Orthorhombic TaNbSbO7F from first principles

TaNbSbO7F was derived from Nb2SbO7F (Cmmm; itself a constructed crystal) by replacing 50% of the Nb by Ta in an ordered pattern.

Structure relaxed by HSE06 in the program VASP. Relaxed separately: r2SCAN (VASP) and the machine-learned potential SevenNet-0+D3(BJ).

Computing times, on virtual CPUs of a shared Intel Xeon server
Method | k-points | One run
HSE06 (VASP) | 3×3×4 | 6.9 min on 16 CPUs
r2SCAN (VASP) | 4×4×6 | 5.5 min on 1 CPU
SCAN+rVV10 (VASP) | 4×4×6 | 3.2 min on 4 CPUs
mBJ (VASP) | 4×4×6 | 7.7 min on 1 CPU
B3PW91 (VASP) | 3×3×4 | 3.9 min on 16 CPUs
HSE06+BSE (VASP) | 6×6×8 | 27 min on 16 CPUs
SevenNet-0+D3(BJ) | n/a | under 1 s on 1 CPU
One run is the wall time to compute the 11-atom cell from scratch, at fixed geometry with those k-points, plus any analysis of its bands, orbitals and charges, which differs between methods. Semilocal runs correct the energies, forces and stresses of HSE06 (VASP) for a coarse k-mesh, and a single run's time leaves them out. The time of a method with +BSE in its name includes its semilocal bands and screening, but not the run whose gap it borrows.

Spin-orbit coupling is left out of the properties listed below, though the crystal holds Sb. The HSE06 k-mesh is coarse, which can put its gap about 0.05 eV off.

data_TaNbSbO7F
_symmetry_space_group_name_H-M 'Amm2'
_symmetry_Int_Tables_number 38
_cell_length_a 3.809
_cell_length_b 6.427
_cell_length_c 10.699
_cell_angle_alpha 90
_cell_angle_beta 90
_cell_angle_gamma 90
loop_
_atom_site_label
_atom_site_fract_x
_atom_site_fract_y
_atom_site_fract_z
O1 0.5 0 0
O2 0.5 0 0.6804
O3 0.5 0 0.3195
O4 0 0.3125 0.3516
O5 0 0.1869 0.1484
F1 0 0 0.5006
Ta1 0 0 0.696
Nb1 0 0 0.3038
Sb1 0 0 0.9999

Ta has 1 F at 2.09 and 6 O at 1.91 to 2.08 Å; Nb has 1 F at 2.11 and 6 O at 1.91 to 2.07 Å; Sb has 6 O at 1.90 to 1.99 Å.

Property | HSE06 | r2SCAN | SevenNet-0+D3(BJ)
Band gap (eV) | 3.22 | 2.08 | n/a
Formation energy (eV/atom) | −2.483 | −2.644 | −2.358
Volume per atom (Å³) | 11.91 | 12.01 | 12.36
Harmonic-mean electron mass (m_e) | 0.337 | 0.342 | n/a
Harmonic-mean hole mass (m_e) | n/a | 2.19 | n/a

In HSE06 the gap is indirect. Local-orbital LDA in the program SIESTA disagrees on the band gap, giving 1.03 eV. Excitons were added by the Bethe-Salpeter equation (HSE06+BSE, in VASP), on r2SCAN bands moved rigidly to the gap of HSE06. The equation's k-mesh and limited bands can put its refractive index 5% off, or 10% near the absorption edge. HSE06's gap is often 1 to 3 eV too narrow in a wide-gap crystal, and about 1 eV in a thin film, which puts the excitons too low by as much, and an index up to 15% too high. In HSE06+BSE, the mean refractive index at 589 nm is 2.28.

At 0 K, SevenNet-0+D3(BJ) finds it unstable, with imaginary vibration at the zone centre (down to 102i cm⁻¹).